Relaxed surfaces of Y3InN2 (P63/mmc)

Miller indices refer to the conventional cell with roughly a = 3.4 Å, c = 20.9 Å. A slab's termination, or an adsorbate's site, needn't be the most stable one. Unless it was free, the lattice is the bulk crystal's, which may come from another functional.

A (10-10) slab (8 In, 16 N and 24 Y atoms), relaxed in LDA:
48
Lattice="3.4346 0 0 0 21.1206 0 0 0 30.1722" pbc="T T F"
In 0 5.28 7.836
Y 1.717 2.698 8.721
Y 1.717 7.862 8.721
N 0 1.641 9.77
N 0 8.919 9.77
In 1.717 5.28 10.484
Y 1.717 0.206 10.784
Y 1.717 10.354 10.784
Y 0 2.889 11.733
Y 0 7.671 11.733
N 0 11.775 11.661
N 0 19.906 11.661
Y 1.717 13.102 12.446
Y 1.717 18.579 12.446
N 1.717 1.546 12.663
N 1.717 9.014 12.663
In 0 15.84 13.438
Y 0 0.086 13.63
Y 0 10.474 13.63
In 0 5.28 13.951
N 1.717 11.998 14.492
N 1.717 19.683 14.492
Y 1.717 2.704 14.752
Y 1.717 7.857 14.752
Y 0 13.264 15.42
Y 0 18.417 15.42
N 0 1.438 15.68
N 0 9.123 15.68
In 1.717 15.84 16.221
Y 1.717 10.646 16.542
Y 1.717 21.035 16.542
In 1.717 5.28 16.734
N 0 12.107 17.51
N 0 19.574 17.51
Y 0 2.542 17.726
Y 0 8.019 17.726
Y 1.717 13.449 18.439
Y 1.717 18.232 18.439
N 1.717 1.215 18.512
N 1.717 9.345 18.512
Y 0 10.767 19.388
Y 0 20.914 19.388
In 0 15.84 19.688
N 1.717 12.201 20.402
N 1.717 19.48 20.402
Y 0 13.259 21.452
Y 0 18.422 21.452
In 1.717 15.84 22.336

A (0001) slab (2 In, 4 N and 6 Y atoms), relaxed in LDA with the first 5 atoms held:
12
Lattice="3.4346 0 0 -1.7173 2.9744 0 0 0 33.8148" pbc="T T F"
Y 0 0 12.93
N 0 1.983 14.372
Y 1.717 0.991 15.604
In 0 0 18.21
Y 1.717 0.991 20.816
In 0 0 7.693
Y 0 1.983 10.257
N 1.717 0.991 11.503
N 0 1.983 22.03
Y 0 0 23.487
N 1.717 0.991 24.918
Y 0 1.983 26.148

A (10-12) slab (8 In, 16 N and 24 Y atoms), relaxed in LDA:
48
Lattice="3.4346 0 0 0 21.9424 0 0 0 29.1566" pbc="T T F"
Y 1.717 7.098 7.822
In 1.717 4.137 8.939
N 0 7.914 8.942
Y 0 1.494 9.217
N 1.717 0.163 9.9
Y 1.717 9.091 10.356
Y 0 20.428 10.47
Y 0 6.293 10.639
N 1.717 18.832 10.943
Y 0 17.352 11.376
N 0 10.175 11.544
In 0 3.429 11.782
N 1.717 7.317 11.848
In 1.717 14.487 11.77
Y 1.717 0.785 12.115
Y 1.717 11.325 12.597
N 0 21.211 12.642
Y 0 8.471 13.162
Y 1.717 19.563 13.195
Y 1.717 5.6 13.561
N 0 17.88 13.643
Y 1.717 16.43 14.219
In 0 13.617 14.302
N 1.717 9.712 14.401
N 0 6.586 14.756
In 1.717 2.681 14.855
Y 0 21.81 14.937
N 1.717 20.359 15.514
Y 0 10.698 15.596
Y 1.717 7.827 15.994
Y 0 18.677 15.961
N 1.717 17.029 16.515
Y 0 4.972 16.559
Y 0 15.513 17.042
N 0 8.98 17.309
In 0 1.811 17.386
In 1.717 12.868 17.375
N 1.717 6.122 17.613
Y 1.717 20.888 17.78
N 0 19.408 18.213
Y 1.717 10.004 18.518
Y 1.717 17.812 18.687
Y 0 7.206 18.8
N 0 16.134 19.257
Y 1.717 14.803 19.939
N 1.717 8.384 20.214
In 0 12.16 20.217
Y 0 9.2 21.334

A (10-15) slab (10 In, 20 N and 30 Y atoms), relaxed in LDA with the first 22 atoms held:
60
Lattice="3.4346 0 0 1.7173 25.8314 0 0 0 26.852" pbc="T T F"
Y 1.717 22.31 11.216
N 3.435 17.232 11.279
Y 1.717 18.981 11.298
N 3.435 20.731 11.317
Y 1.717 15.653 11.38
N 3.435 7.53 11.723
Y 1.717 2.452 11.785
In 3.435 25.011 11.906
Y 3.435 5.209 12.514
In 1.717 11.239 13.122
Y 1.717 7.967 13.243
N 3.435 2.889 13.305
Y 3.435 20.597 13.648
N 1.717 15.519 13.711
Y 3.435 17.269 13.73
N 1.717 19.018 13.749
Y 3.435 13.941 13.812
Y 3.435 0.739 14.217
N 1.717 5.817 14.155
In 1.717 23.299 14.338
Y 1.717 3.497 14.946
In 3.435 9.527 15.554
Y 3.435 8.29 7.764
Y 1.717 11.252 8.262
In 1.717 14.517 8.418
N 3.435 6.366 8.711
Y 3.435 23.944 8.766
Y 3.435 17.411 8.941
N 1.717 18.967 8.95
N 1.717 22.439 8.936
Y 3.435 20.649 8.966
N 1.717 9.16 9.21
Y 3.435 4.253 9.33
In 3.435 0.757 9.557
Y 1.717 6.896 10.147
In 3.435 12.906 10.573
N 1.717 4.577 10.809
Y 3.435 9.697 10.777
N 1.717 1.136 15.63
Y 3.435 6.272 15.671
Y 1.717 15.571 16.125
Y 1.717 18.879 16.085
Y 1.717 12.189 16.187
N 3.435 13.813 16.157
N 3.435 17.307 16.217
N 3.435 4.181 16.559
Y 3.435 24.841 16.58
In 3.435 21.571 16.843
Y 3.435 1.668 17.644
In 1.717 8.024 17.843
N 1.717 25.05 17.905
Y 1.717 4.526 18.06
N 1.717 12.101 18.481
Y 3.435 13.879 18.456
N 1.717 15.567 18.49
Y 3.435 17.112 18.525
N 1.717 2.564 18.575
Y 3.435 10.608 18.679
In 1.717 20.02 19.039
Y 1.717 23.309 19.047

A (10-16) slab (10 In, 20 N and 30 Y atoms), relaxed in LDA with the first 24 atoms held:
60
Lattice="3.4346 0 0 0 27.6511 0 0 0 26.2869" pbc="T T F"
Y 1.717 3.07 11.102
In 1.717 6.34 11.269
In 0 20.166 11.269
Y 0 23.436 11.437
N 1.717 0.848 11.821
Y 0 8.97 12.194
N 1.717 10.552 12.232
Y 0 12.293 12.405
Y 1.717 26.118 12.405
N 1.717 14.034 12.578
Y 0 15.615 12.617
N 1.717 23.738 12.99
Y 0 1.15 13.374
In 0 4.42 13.541
In 1.717 18.246 13.541
Y 1.717 21.516 13.709
N 0 26.58 14.093
Y 1.717 7.051 14.466
N 0 8.632 14.504
Y 1.717 10.373 14.677
Y 0 24.199 14.677
N 0 12.114 14.85
Y 1.717 13.696 14.889
N 0 21.818 15.262
Y 0 12.94 7.673
N 1.717 14.428 7.811
Y 1.717 1.975 7.97
Y 0 16.13 8.012
N 1.717 17.894 8.142
Y 0 19.405 8.09
N 1.717 27.618 8.723
Y 0 4.885 8.777
In 0 8.114 9.129
In 1.717 21.97 9.068
Y 1.717 25.453 9.151
N 0 2.699 9.486
Y 1.717 10.883 9.902
N 0 12.473 9.914
Y 0 0.355 10.201
Y 1.717 14.207 10.18
N 0 15.956 10.297
Y 1.717 17.571 10.419
N 0 25.642 10.647
In 1.717 2.77 15.638
Y 1.717 26.909 15.605
In 0 16.317 15.894
Y 0 19.597 15.937
N 1.717 24.778 16.362
N 1.717 6.714 16.741
Y 0 5.228 16.786
Y 0 8.514 16.85
N 1.717 10.183 17.019
Y 0 11.731 17.16
Y 1.717 22.158 17.222
N 1.717 19.692 17.28
In 0 1.152 17.473
In 1.717 14.572 17.93
Y 0 24.975 17.87
N 0 23.002 18.234
Y 1.717 17.849 18.254

A (10-14) slab (8 In, 16 N and 24 Y atoms), relaxed in LDA with the first 15 atoms held:
48
Lattice="3.4346 0 0 0 24.2412 0 0 0 25.6325" pbc="T T F"
Y 1.717 12.018 11.105
Y 0 18.018 11.072
N 0 6.972 11.677
N 1.717 9.97 12.228
Y 0 4.924 12.799
Y 1.717 23.165 12.833
N 0 21.604 13.092
In 0 1.681 13.248
Y 1.717 7.741 13.248
In 0 13.801 13.248
Y 1.717 19.862 13.248
N 0 18.119 13.405
Y 0 10.558 13.697
Y 1.717 16.558 13.663
N 1.717 5.512 14.268
Y 1.717 1.674 7.636
N 0 0.222 7.956
Y 1.717 10.381 8.214
In 0 16.594 8.234
Y 1.717 22.705 8.19
N 0 21.033 8.334
Y 0 13.364 8.438
Y 1.717 19.502 8.46
In 0 4.153 8.643
N 1.717 8.584 9.346
N 0 11.361 9.583
Y 1.717 6.505 10.064
Y 0 0.383 10.255
N 1.717 23.015 10.471
In 1.717 15.208 10.559
Y 0 9.197 10.715
Y 0 21.297 10.689
In 1.717 2.999 10.833
N 1.717 19.548 10.789
N 0 8.582 14.796
Y 1.717 3.465 15.31
Y 0 21.655 15.444
N 1.717 20.099 15.585
In 1.717 12.53 15.683
Y 0 18.441 15.731
In 1.717 0.252 15.821
N 1.717 16.662 15.929
Y 0 6.216 16.132
Y 0 15.183 16.247
Y 1.717 9.089 16.266
N 0 3.785 16.631
N 1.717 7.203 16.989
Y 0 2.169 17.881

A (10-15) slab (10 In, 20 N and 30 Y atoms), relaxed in LDA with the first 22 atoms held:
60
Lattice="3.4346 0 0 1.7173 25.8314 0 0 0 27.3389" pbc="T T F"
Y 1.717 3.497 11.785
In 3.435 9.527 12.393
Y 3.435 6.254 12.514
N 1.717 1.177 12.576
Y 1.717 18.885 12.919
N 3.435 13.807 12.982
Y 1.717 15.556 13.001
N 3.435 17.306 13.02
Y 1.717 12.228 13.083
N 3.435 4.105 13.426
Y 3.435 24.858 13.488
In 3.435 21.586 13.609
Y 3.435 1.784 14.217
In 1.717 7.814 14.825
Y 1.717 4.542 14.946
N 1.717 25.296 15.008
N 1.717 12.094 15.414
Y 3.435 13.844 15.433
Y 3.435 17.172 15.351
Y 3.435 10.516 15.515
N 1.717 15.593 15.452
N 1.717 2.392 15.858
Y 3.435 9.492 7.717
Y 1.717 22.216 8.039
N 1.717 4.431 8.152
Y 1.717 15.748 8.244
N 3.435 17.243 8.237
N 3.435 20.721 8.242
Y 1.717 18.962 8.284
Y 1.717 2.467 8.668
N 3.435 7.769 8.823
In 3.435 24.821 8.85
Y 3.435 5.318 9.085
In 1.717 11.254 9.934
N 3.435 2.818 10.167
Y 1.717 7.98 10.163
N 1.717 15.516 10.508
Y 3.435 20.639 10.544
Y 3.435 13.93 10.647
Y 3.435 17.261 10.618
N 1.717 19.015 10.578
Y 3.435 0.725 11.056
N 1.717 5.867 11.101
In 1.717 23.313 11.106
Y 1.717 23.119 15.949
In 1.717 19.916 16.15
Y 1.717 0.085 16.577
In 3.435 6.487 16.856
Y 3.435 2.7 17.454
N 3.435 23.644 17.514
N 3.435 10.407 17.836
Y 1.717 12.185 17.762
N 3.435 13.871 17.78
Y 1.717 15.416 17.79
N 3.435 0.576 18.009
Y 1.717 8.932 18.01
In 3.435 18.307 18.31
Y 3.435 21.555 18.465
In 1.717 5.151 18.783
Y 1.717 24.51 18.967

A (10-17) slab (10 In, 20 N and 30 Y atoms), relaxed in LDA with the first 22 atoms held:
60
Lattice="3.4346 0 0 1.7173 29.658 0 0 0 25.4909" pbc="T T F"
Y 3.435 19.217 10.827
Y 3.435 8.033 10.94
N 1.717 20.94 11.133
Y 3.435 22.514 11.293
In 3.435 11.281 11.357
N 3.435 5.763 11.486
Y 3.435 3.344 11.886
N 3.435 0.925 12.287
In 1.717 25.066 12.416
Y 1.717 13.832 12.48
N 3.435 15.406 12.64
Y 1.717 28.313 12.833
Y 1.717 17.129 12.946
Y 1.717 5.945 13.058
N 3.435 18.852 13.251
Y 1.717 20.426 13.411
In 1.717 9.192 13.475
N 1.717 3.675 13.604
Y 1.717 1.256 14.005
N 3.435 28.495 14.405
In 3.435 22.977 14.534
Y 3.435 11.744 14.598
Y 3.435 7.192 7.734
N 3.435 5.123 8.327
Y 1.717 18.11 8.255
N 3.435 19.593 8.494
Y 3.435 2.967 8.577
In 1.717 28.746 8.693
Y 1.717 10.026 8.762
Y 1.717 21.264 8.814
N 3.435 23.032 9.05
Y 1.717 24.519 9.126
N 1.717 7.788 9.3
In 1.717 13.212 9.359
Y 1.717 5.406 9.838
N 1.717 3.01 10.083
Y 3.435 15.916 10.345
In 3.435 26.932 10.379
N 1.717 17.495 10.459
Y 1.717 0.773 10.708
N 1.717 13.335 14.795
Y 3.435 26.224 14.887
Y 3.435 15.061 15.022
Y 3.435 3.886 15.134
In 3.435 7.389 15.435
N 1.717 16.778 15.413
Y 3.435 18.356 15.54
N 3.435 1.699 15.732
N 1.717 26.211 16.225
Y 1.717 28.678 16.384
In 1.717 21.064 16.523
Y 1.717 9.746 16.771
N 3.435 11.231 16.841
Y 1.717 24.286 17.043
In 1.717 5.633 17.145
Y 1.717 13.008 17.074
Y 1.717 1.776 17.246
N 3.435 14.683 17.379
N 3.435 29.436 17.459
Y 1.717 16.157 17.614

A (10-18) slab (12 In, 24 N and 36 Y atoms), relaxed in LDA with the first 26 atoms held:
72
Lattice="3.4346 0 0 0 31.8167 0 0 0 26.54" pbc="T T F"
Y 1.717 15.054 10.992
Y 0 6.313 11.599
Y 0 30.221 11.65
N 1.717 7.873 11.863
N 0 27.919 12.044
In 0 1.617 12.283
Y 0 9.571 12.283
In 0 17.525 12.283
Y 0 25.48 12.283
N 0 23.04 12.521
N 1.717 11.27 12.703
Y 0 20.738 12.915
Y 0 12.829 12.967
Y 1.717 4.088 13.573
Y 1.717 27.996 13.625
N 0 5.648 13.837
N 1.717 25.695 14.019
Y 1.717 7.347 14.257
In 1.717 15.301 14.257
Y 1.717 23.255 14.257
In 1.717 31.209 14.257
N 1.717 20.815 14.495
N 0 9.045 14.677
Y 1.717 10.605 14.941
Y 1.717 18.514 14.89
Y 0 1.864 15.548
Y 0 2.515 7.596
Y 0 10.852 7.679
N 1.717 12.313 8.015
N 0 0.511 8.315
In 0 5.823 8.438
Y 0 13.96 8.439
Y 0 29.822 8.432
N 1.717 15.728 8.792
N 0 27.556 8.826
In 0 21.407 8.851
Y 0 25.395 8.927
Y 0 17.204 8.962
Y 1.717 8.515 9.6
Y 1.717 0.603 9.685
N 0 10.078 9.838
N 1.717 30.089 9.938
In 1.717 3.801 10.208
Y 1.717 11.772 10.337
Y 1.717 27.72 10.32
In 1.717 19.514 10.418
N 1.717 25.291 10.435
N 0 13.48 10.69
Y 1.717 23.002 10.938
Y 0 25.732 15.602
N 1.717 3.437 15.85
N 0 23.444 16.105
In 0 29.221 16.122
Y 0 5.146 16.203
Y 0 21.014 16.22
In 0 13.117 16.332
N 0 18.645 16.602
N 1.717 6.839 16.702
Y 0 8.403 16.94
Y 0 16.315 16.854
Y 1.717 23.339 17.613
Y 1.717 31.531 17.578
N 0 1.189 17.748
N 1.717 21.179 17.714
In 1.717 27.328 17.689
Y 1.717 2.958 18.101
In 1.717 11.095 18.102
Y 1.717 18.912 18.108
N 1.717 16.407 18.225
N 0 4.604 18.525
Y 1.717 6.065 18.861
Y 1.717 14.403 18.944

A (10-16) slab (10 In, 20 N and 30 Y atoms), relaxed in LDA with the first 24 atoms held:
60
Lattice="3.4346 0 0 0 27.6511 0 0 0 26.2753" pbc="T T F"
N 0 1.846 11.091
Y 1.717 6.909 11.475
In 1.717 10.18 11.642
In 0 24.005 11.642
Y 0 27.275 11.809
N 1.717 4.688 12.194
Y 0 12.81 12.567
N 1.717 14.391 12.605
Y 1.717 2.307 12.778
Y 0 16.132 12.778
N 1.717 17.873 12.951
Y 0 19.455 12.99
N 1.717 27.577 13.362
Y 0 4.99 13.747
In 0 8.26 13.914
In 1.717 22.085 13.914
Y 1.717 25.356 14.081
N 0 2.768 14.466
Y 1.717 10.89 14.839
N 0 12.472 14.877
Y 0 0.387 15.05
Y 1.717 14.213 15.05
N 0 15.954 15.223
Y 1.717 17.535 15.262
N 1.717 8.002 7.899
Y 0 16.783 8.049
N 1.717 18.27 8.186
Y 1.717 5.952 8.381
Y 0 19.971 8.386
N 1.717 21.736 8.514
Y 0 23.244 8.458
Y 0 8.784 8.85
N 1.717 3.706 9.141
Y 1.717 1.611 9.539
In 0 12.018 9.505
In 1.717 25.791 9.459
N 0 6.472 9.895
Y 1.717 14.735 10.278
N 0 16.323 10.29
Y 0 4.173 10.53
Y 1.717 18.052 10.554
N 0 19.8 10.672
Y 1.717 21.414 10.791
N 0 25.667 15.703
Y 1.717 3.074 15.981
In 1.717 6.488 16.168
In 0 20.165 16.285
Y 0 23.374 16.274
N 1.717 0.841 16.797
Y 0 9.048 17.145
N 1.717 10.544 17.1
Y 0 12.35 17.223
Y 1.717 25.969 17.311
N 1.717 14.023 17.394
Y 0 15.573 17.533
N 1.717 23.656 17.629
In 0 4.717 17.997
Y 0 1.225 18.205
In 1.717 18.453 18.315
Y 1.717 21.789 18.649

A (10-17) slab (10 In, 20 N and 30 Y atoms), relaxed in LDA with the first 22 atoms held:
60
Lattice="3.4346 0 0 1.7173 29.658 0 0 0 25.7617" pbc="T T F"
N 3.435 9.939 10.957
Y 3.435 7.52 11.357
N 3.435 5.102 11.757
In 1.717 29.242 11.886
Y 1.717 18.009 11.951
N 3.435 19.583 12.11
Y 3.435 2.832 12.304
Y 1.717 21.305 12.416
Y 1.717 10.121 12.528
N 3.435 23.028 12.722
In 1.717 13.369 12.946
Y 1.717 24.602 12.881
N 1.717 7.851 13.075
Y 1.717 5.432 13.475
N 1.717 3.014 13.875
In 3.435 27.154 14.005
Y 3.435 15.921 14.069
N 1.717 17.495 14.228
Y 1.717 0.744 14.422
Y 3.435 19.217 14.534
Y 3.435 8.033 14.646
N 1.717 20.94 14.84
Y 1.717 22.321 7.748
N 3.435 23.793 8
In 3.435 3.457 8.075
Y 3.435 6.952 8.151
Y 1.717 14.037 8.277
Y 1.717 25.472 8.328
N 3.435 27.24 8.586
Y 1.717 28.733 8.644
In 1.717 17.345 8.815
N 1.717 12.094 9.157
Y 1.717 9.765 9.284
N 1.717 7.208 9.583
In 1.717 1.556 9.772
Y 3.435 20.086 9.814
N 1.717 21.669 9.94
Y 1.717 4.918 10.224
Y 3.435 23.391 10.346
Y 3.435 12.269 10.525
N 1.717 25.123 10.593
In 3.435 15.472 10.749
Y 3.435 26.726 10.833
In 3.435 11.521 14.92
Y 3.435 22.512 15.002
N 3.435 5.811 15.279
Y 3.435 3.408 15.572
N 3.435 1.073 16.037
In 1.717 25.163 16.002
Y 1.717 13.918 16.235
N 3.435 15.407 16.309
Y 1.717 17.178 16.548
In 1.717 9.757 16.656
Y 1.717 5.871 16.795
N 3.435 18.852 16.861
Y 1.717 28.336 16.906
N 1.717 3.772 17.004
Y 1.717 20.342 17.08
Y 1.717 1.468 17.58
N 3.435 29.046 17.91

A (10-19) slab (12 In, 24 N and 36 Y atoms), relaxed in LDA with the first 41 atoms held:
72
Lattice="3.4346 0 0 1.7173 34.0985 0 0 0 30.4496" pbc="T T F"
N 3.435 4.091 11.892
Y 3.435 1.771 12.152
N 1.717 20.751 12.199
In 3.435 14.482 12.256
Y 3.435 22.423 12.717
N 1.717 24.094 13.234
In 3.435 30.364 13.177
Y 1.717 8.976 13.281
N 1.717 6.656 13.541
Y 1.717 4.206 13.638
Y 3.435 25.636 13.588
N 1.717 1.756 13.734
Y 1.717 16.874 13.688
N 3.435 18.416 14.041
Y 3.435 33.534 13.995
In 1.717 12.147 14.098
Y 1.717 20.088 14.559
In 1.717 28.028 15.019
Y 3.435 6.641 15.123
N 3.435 21.759 15.076
N 3.435 4.32 15.383
Y 1.717 23.301 15.43
Y 3.435 1.871 15.48
Y 3.435 14.539 15.53
N 1.717 33.52 15.577
Y 1.717 31.199 15.837
In 3.435 9.812 15.941
N 1.717 16.081 15.884
Y 3.435 17.752 16.401
N 1.717 19.424 16.919
In 3.435 25.693 16.862
Y 1.717 4.306 16.965
N 1.717 1.985 17.226
Y 3.435 20.966 17.273
Y 3.435 33.634 17.322
Y 1.717 12.204 17.372
N 3.435 31.184 17.419
N 3.435 13.746 17.726
Y 3.435 28.864 17.679
In 1.717 7.476 17.783
Y 1.717 15.417 18.244
In 3.435 2.581 8.18
Y 3.435 6.163 8.507
In 1.717 0.567 9.698
N 1.717 6.294 9.936
Y 1.717 8.871 10.029
N 1.717 10.941 10.115
Y 1.717 3.982 10.354
Y 3.435 11.471 11.199
In 1.717 32.577 11.447
N 3.435 8.878 11.677
Y 3.435 6.497 11.787
Y 3.435 19.304 11.876
Y 3.435 2.036 18.754
N 3.435 17.086 18.777
N 1.717 29.205 18.853
Y 3.435 9.833 19.138
Y 1.717 18.62 19.096
Y 1.717 31.25 19.11
N 1.717 33.826 19.152
In 3.435 5.324 19.585
N 1.717 11.384 19.567
Y 3.435 13.074 20.035
N 1.717 14.735 20.617
Y 3.435 33.955 20.589
Y 3.435 16.243 20.972
In 1.717 3.285 21.069
Y 1.717 7.581 21.075
N 3.435 9.046 21.31
Y 1.717 10.772 21.777
N 3.435 12.383 22.31
Y 1.717 13.822 22.743

A (10-19) slab (18 In, 36 N and 54 Y atoms), relaxed in LDA with the first 44 atoms held:
108
Lattice="3.4346 0 0 1.7173 34.0985 0 0 0 35.9767" pbc="T T F"
In 1.717 28.028 15.019
Y 3.435 6.641 15.123
N 3.435 21.759 15.076
N 3.435 4.32 15.383
Y 1.717 23.301 15.43
Y 3.435 1.871 15.48
Y 3.435 14.539 15.53
N 1.717 33.52 15.577
Y 1.717 31.199 15.837
In 3.435 9.812 15.941
N 1.717 16.081 15.884
Y 3.435 17.752 16.401
N 1.717 19.424 16.919
In 3.435 25.693 16.862
Y 1.717 4.306 16.965
N 1.717 1.985 17.226
Y 3.435 20.966 17.273
Y 3.435 33.634 17.322
Y 1.717 12.204 17.372
N 3.435 31.184 17.419
N 3.435 13.746 17.726
Y 3.435 28.864 17.679
In 1.717 7.476 17.783
Y 1.717 15.417 18.244
In 1.717 23.358 18.704
Y 3.435 1.97 18.808
N 3.435 17.088 18.761
Y 1.717 18.63 19.115
N 1.717 33.749 19.068
Y 3.435 9.869 19.215
Y 1.717 31.299 19.165
N 1.717 28.849 19.261
Y 1.717 26.529 19.522
In 3.435 5.141 19.625
N 1.717 11.411 19.568
Y 3.435 13.082 20.086
In 3.435 21.023 20.547
N 1.717 14.753 20.604
Y 3.435 33.734 20.65
N 3.435 31.413 20.911
Y 3.435 16.295 20.957
Y 3.435 28.964 21.007
Y 1.717 7.534 21.057
N 3.435 26.514 21.104
In 3.435 2.505 8.245
Y 3.435 6.06 8.514
In 1.717 0.482 9.747
N 1.717 6.21 9.941
Y 1.717 8.821 9.948
N 1.717 10.894 10.063
Y 1.717 3.908 10.405
Y 3.435 11.448 11.134
In 1.717 32.492 11.498
N 3.435 8.83 11.601
Y 3.435 6.446 11.784
Y 3.435 19.324 11.895
N 3.435 4.018 11.974
Y 3.435 1.698 12.188
N 1.717 20.766 12.316
In 3.435 14.439 12.379
Y 3.435 22.384 12.831
Y 1.717 8.981 13.173
In 3.435 30.322 13.231
N 1.717 24.131 13.304
N 1.717 6.646 13.52
Y 3.435 25.611 13.572
Y 1.717 4.172 13.658
Y 1.717 16.892 13.678
N 1.717 1.729 13.774
In 1.717 12.136 14.044
N 3.435 18.439 14.005
Y 3.435 33.518 14.016
Y 1.717 20.076 14.598
In 1.717 2.811 21.428
N 3.435 9.076 21.396
Y 3.435 24.162 21.449
Y 1.717 10.747 21.927
In 1.717 18.713 22.267
N 3.435 12.421 22.451
Y 1.717 31.423 22.48
N 1.717 29.103 22.71
Y 3.435 5.198 22.842
Y 1.717 13.961 22.794
Y 1.717 26.674 22.858
N 1.717 24.296 23.02
N 1.717 6.729 23.214
In 3.435 0.467 23.31
Y 1.717 21.685 23.473
Y 3.435 8.413 23.758
N 1.717 10.075 24.291
Y 3.435 29.178 24.265
Y 1.717 2.828 24.635
Y 3.435 11.61 24.631
N 3.435 22.226 24.552
Y 3.435 24.299 24.674
N 3.435 26.881 24.702
N 3.435 4.374 25.06
In 3.435 32.446 25.083
Y 1.717 6.063 25.524
N 3.435 7.72 26.118
Y 1.717 27.03 26.136
Y 1.717 9.233 26.486
Y 3.435 0.579 26.593
In 1.717 30.427 26.583
N 1.717 2.045 26.814
Y 3.435 3.767 27.273
N 1.717 5.376 27.803
Y 3.435 6.81 28.241
